Relaxed structures: Ca4N2ClI

One point defect at a time was put into Ca4N2ClI: I vacancy; Cu interstitial. The perfect cell has 32 atoms. Its lattice was held, and the atoms relaxed.

Ca4N2ClI (R-3m), relaxed in r2SCAN (our DFT code):
{"group": "R-3m", "cell": {"a": 3.731, "c": 41.478}, "sites": [["Ca", "6c", 0, 0, 0.1174], ["Ca", "6c", 0, 0, 0.3926], ["Cl", "3b", 0, 0, 0.5], ["I", "3a", 0, 0, 0], ["N", "6c", 0, 0, 0.2449]]}

Ca4N2ClI (R-3m), relaxed in LDA (CP2K):
{"group": "R-3m", "cell": {"a": 3.668, "c": 40.586}, "sites": [["Ca", "6c", 0, 0, 0.118], ["Ca", "6c", 0, 0, 0.3919], ["Cl", "3b", 0, 0, 0.5], ["I", "3a", 0, 0, 0], ["N", "6c", 0, 0, 0.245]]}

A neutral I vacancy in Ca4N2ClI (R-3m), 32-atom cell, spin-polarized, relaxed in r2SCAN (our DFT code):
{"group": "R-3m", "cell": {"a": 7.463, "c": 41.478}, "sites": [["Ca", "6c", 0, 0, 0.1172], ["Ca", "6c", 0, 0, 0.3927], ["Ca", "18h", 0.0009, 0.5005, 0.8829], ["Ca", "18h", 0.003, 0.5015, 0.608], ["Cl", "3b", 0, 0, 0.5], ["Cl", "9d", 0, 0.5, 0.5], ["I", "9e", 0, 0.5, 0], ["N", "6c", 0, 0, 0.2455], ["N", "18h", 0.0002, 0.5001, 0.2452]]}

A neutral I vacancy in Ca4N2ClI (R-3m), 32-atom cell, spin-polarized, relaxed in PBEsol (our DFT code):
{"group": "R-3m", "cell": {"a": 7.381, "c": 41.159}, "sites": [["Ca", "6c", 0, 0, 0.1174], ["Ca", "6c", 0, 0, 0.3924], ["Ca", "18h", 0.0008, 0.5004, 0.8828], ["Ca", "18h", 0.0025, 0.5013, 0.6082], ["Cl", "3b", 0, 0, 0.5], ["Cl", "9d", 0, 0.5, 0.5], ["I", "9e", 0, 0.5, 0], ["N", "6c", 0, 0, 0.2456], ["N", "18h", 0, 0.5, 0.7548]]}

A neutral I vacancy in Ca4N2ClI (R-3m), 32-atom cell, spin-polarized, relaxed in LDA (CP2K) (doubtful):
{"group": "R-3m", "cell": {"a": 7.336, "c": 40.586}, "sites": [["Ca", "6c", 0, 0, 0.1178], ["Ca", "6c", 0, 0, 0.3921], ["Ca", "18h", 0.001, 0.5005, 0.8823], ["Ca", "18h", 0.0034, 0.5017, 0.6087], ["Cl", "3b", 0, 0, 0.5], ["Cl", "9d", 0, 0.5, 0.5], ["I", "9e", 0, 0.5, 0], ["N", "6c", 0, 0, 0.2457], ["N", "18h", 0.0001, 0.5001, 0.2452]]}

A neutral Cu interstitial in Ca4N2ClI (R-3m), 32-atom cell, relaxed in r2SCAN (our DFT code):
{"group": "R3m", "cell": {"a": 7.463, "c": 41.478}, "sites": [["Ca", "3a", 0, 0, 0.1063], ["Ca", "3a", 0, 0, 0.3817], ["Ca", "3a", 0, 0, 0.6216], ["Ca", "3a", 0, 0, 0.8936], ["Ca", "9b", 0.0004, 0.5002, 0.1059], ["Ca", "9b", 0.002, 0.501, 0.6177], ["Ca", "9b", 0.1671, 0.3341, 0.7149], ["Ca", "9b", 0.1808, 0.3617, 0.2281], ["Cl", "3a", 0, 0, 0.9995], ["Cl", "9b", 0.0052, 0.5026, 0.9995], ["Cu", "3a", 0, 0, 0.1997], ["I", "3a", 0, 0, 0.5001], ["I", "9b", 0.0085, 0.5042, 0.4994], ["N", "3a", 0, 0, 0.2495], ["N", "3a", 0, 0, 0.7439], ["N", "9b", 0.0001, 0.5001, 0.2568], ["N", "9b", 0.0003, 0.5001, 0.7443]]}

A neutral Cu interstitial in Ca4N2ClI (R-3m), 32-atom cell, relaxed in PBEsol (our DFT code):
{"group": "R3m", "cell": {"a": 7.381, "c": 41.159}, "sites": [["Ca", "3a", 0, 0, 0.1218], ["Ca", "3a", 0, 0, 0.3937], ["Ca", "3a", 0, 0, 0.6067], ["Ca", "3a", 0, 0, 0.8816], ["Ca", "9b", 0.0006, 0.5003, 0.6061], ["Ca", "9b", 0.0018, 0.5009, 0.1179], ["Ca", "9b", 0.1671, 0.3343, 0.2148], ["Ca", "9b", 0.1808, 0.3616, 0.7279], ["Cl", "3a", 0, 0, 0.4995], ["Cl", "9b", 0.0056, 0.5028, 0.4996], ["Cu", "3a", 0, 0, 0.6987], ["I", "3a", 0, 0, 0], ["I", "9b", 0.0104, 0.5052, 0.9995], ["N", "3a", 0, 0, 0.244], ["N", "3a", 0, 0, 0.7487], ["N", "9b", 0.0004, 0.5002, 0.2443], ["N", "9b", 0.1667, 0.3334, 0.0903]]}

A neutral Cu interstitial in Ca4N2ClI (R-3m), 32-atom cell, relaxed in LDA (CP2K):
{"group": "R3m", "cell": {"a": 7.336, "c": 40.586}, "sites": [["Ca", "3a", 0, 0, 0.1071], ["Ca", "3a", 0, 0, 0.3813], ["Ca", "3a", 0, 0, 0.622], ["Ca", "3a", 0, 0, 0.8931], ["Ca", "9b", 0.0006, 0.5003, 0.1065], ["Ca", "9b", 0.0008, 0.5004, 0.6181], ["Ca", "9b", 0.1671, 0.3343, 0.7144], ["Ca", "9b", 0.1815, 0.363, 0.2274], ["Cl", "3a", 0, 0, 0.9995], ["Cl", "9b", 0.0058, 0.5029, 0.9997], ["Cu", "3a", 0, 0, 0.1998], ["I", "3a", 0, 0, 0.4996], ["I", "9b", 0.0103, 0.5051, 0.4993], ["N", "3a", 0, 0, 0.2495], ["N", "3a", 0, 0, 0.744], ["N", "9b", 0.0002, 0.5001, 0.2568], ["N", "9b", 0.0004, 0.5002, 0.7443]]}
